Relaxed surfaces of GeAs2Se4 (R-3m)

Miller indices refer to the conventional cell with roughly a = 3.9 Å, c = 40.2 Å. A slab's termination, or an adsorbate's site, needn't be the most stable one. Unless it was free, the lattice is the bulk crystal's, which may come from another functional.

A (0001) slab (2 As, 1 Ge and 4 Se atoms), relaxed in r2SCAN+rVV10:
7
Lattice="3.8199 0 0 -1.9099 3.3081 0 0 0 23.5684" pbc="T T F"
Se 0 0 6.957
As 0 2.205 8.368
Se 1.91 1.103 10.14
Ge 0 0 11.784
Se 0 2.205 13.428
As 1.91 1.103 15.201
Se 0 0 16.612
